Relaxed structures: V3As2Se3

In V3As2Se3, one As atom in 6 was replaced by Si or Te. All runs used one cell of 24 atoms, in which the atoms and the lattice relaxed.

Si substituting for As in V3As2Se3 (P-62m), 1 in 6, spin-polarized, not the ground state, relaxed in PBEsol:
{"group": "R3", "cell": {"a": 12.116, "c": 9.555}, "sites": [["As", "3a", 0, 0, 0.0073], ["As", "3a", 0, 0, 0.6695], ["As", "9b", 0.0003, 0.3306, 0.6668], ["Se", "9b", 0.1728, 0.7498, 0.1594], ["Se", "9b", 0.1731, 0.7541, 0.5028], ["Se", "9b", 0.1734, 0.7504, 0.8378], ["Si", "3a", 0, 0, 0.3233], ["V", "9b", 0.0679, 0.1985, 0.4979], ["V", "9b", 0.0694, 0.2068, 0.1673], ["V", "9b", 0.0703, 0.2022, 0.8346]]}

Te substituting for As in V3As2Se3 (P-62m), 1 in 6, spin-polarized, not the ground state, relaxed in PBEsol:
{"group": "R3", "cell": {"a": 12.195, "c": 9.816}, "sites": [["As", "3a", 0, 0, 0.3358], ["As", "3a", 0, 0, 0.6639], ["As", "9b", 0.0041, 0.3366, 0.6665], ["Se", "9b", 0.1702, 0.7463, 0.8448], ["Se", "9b", 0.1737, 0.7514, 0.4887], ["Se", "9b", 0.174, 0.7485, 0.1671], ["Te", "3a", 0, 0, 0.9996], ["V", "9b", 0.0673, 0.2097, 0.1742], ["V", "9b", 0.0683, 0.2062, 0.4996], ["V", "9b", 0.0714, 0.2105, 0.8261]]}
